Relaxed surfaces of BaCuScS3 (Cmcm)

Miller indices refer to the conventional cell with roughly a = 3.9 Å, b = 13.5 Å, c = 9.8 Å. A slab's termination, or an adsorbate's site, needn't be the most stable one. Unless it was free, the lattice is the bulk crystal's, which may come from another functional.

A (130) slab (8 Ba, 8 Cu, 24 S and 8 Sc atoms), relaxed in r2SCAN:
48
Lattice="8.9064 0 0 0 9.8067 0 0 0 26.9787" pbc="T T F"
Cu 5.352 2.452 8.387
Ba 0.053 2.452 8.503
S 3.129 2.452 8.518
S 6.311 0.502 8.765
S 6.311 4.401 8.765
Sc 3.854 0.055 9.352
Sc 3.854 4.848 9.352
S 1.266 5.38 9.44
S 1.266 9.331 9.44
S 4.396 7.355 9.462
Ba 7.63 7.355 9.503
Cu 2.186 7.355 10.173
Cu 2.875 2.452 10.843
Ba 6.446 2.452 11.439
S 0.629 2.452 11.504
S 3.811 0.562 11.778
S 3.811 4.342 11.778
Sc 1.199 4.926 12.005
Sc 1.199 9.784 12.005
S 7.596 5.449 12.336
S 7.596 9.262 12.336
S 1.893 7.355 12.518
Ba 5.028 7.355 12.564
Cu 8.563 7.355 13.141
Cu 0.285 2.452 13.837
Ba 3.82 2.452 14.415
S 6.954 2.452 14.46
S 1.251 0.545 14.642
S 1.251 4.358 14.642
Sc 7.648 0.022 14.974
Sc 7.648 4.881 14.974
S 5.036 5.465 15.201
S 5.036 9.245 15.201
Ba 2.402 7.355 15.54
S 8.218 7.355 15.475
Cu 5.972 7.355 16.135
Cu 6.662 2.452 16.806
S 7.581 0.476 17.539
Ba 1.218 2.452 17.475
S 4.451 2.452 17.517
S 7.581 4.427 17.539
Sc 4.994 4.959 17.626
Sc 4.994 9.751 17.626
S 2.537 5.405 18.214
S 2.537 9.305 18.214
S 5.718 7.355 18.461
Ba 8.794 7.355 18.476
Cu 3.496 7.355 18.592

A (011) slab (6 Ba, 6 Cu, 18 S and 6 Sc atoms), relaxed in r2SCAN:
36
Lattice="3.8935 0 0 0 16.6443 0 0 0 28.2064" pbc="T T F"
Cu 0 0.675 8.226
S 1.947 1.747 8.506
S 0 15.132 8.771
S 1.947 6.33 9.545
Sc 1.947 16.246 9.999
Ba 0 3.589 10.068
Sc 0 7.933 10.237
S 1.947 9.705 10.289
Ba 0 12.242 10.344
S 0 0.718 11.592
S 1.947 14.176 11.675
Cu 1.947 6.184 11.82
Cu 0 15.213 12.392
S 0 7.254 12.621
S 1.947 4.057 12.664
S 0 11.703 13.504
Ba 1.947 0.961 14.046
Sc 0 5.088 14.103
Sc 1.947 13.41 14.103
Ba 1.947 9.215 14.16
S 0 15.118 14.702
S 1.947 6.119 15.542
S 0 2.923 15.585
Cu 0 11.608 15.814
Cu 1.947 3.992 16.386
S 1.947 12.645 16.531
S 0 9.458 16.615
S 1.947 0.472 17.918
Ba 0 14.579 17.862
Sc 0 2.243 17.97
Ba 0 6.587 18.139
Sc 1.947 10.575 18.207
S 1.947 3.846 18.661
S 0 11.689 19.435
S 1.947 8.43 19.701
Cu 0 9.501 19.98
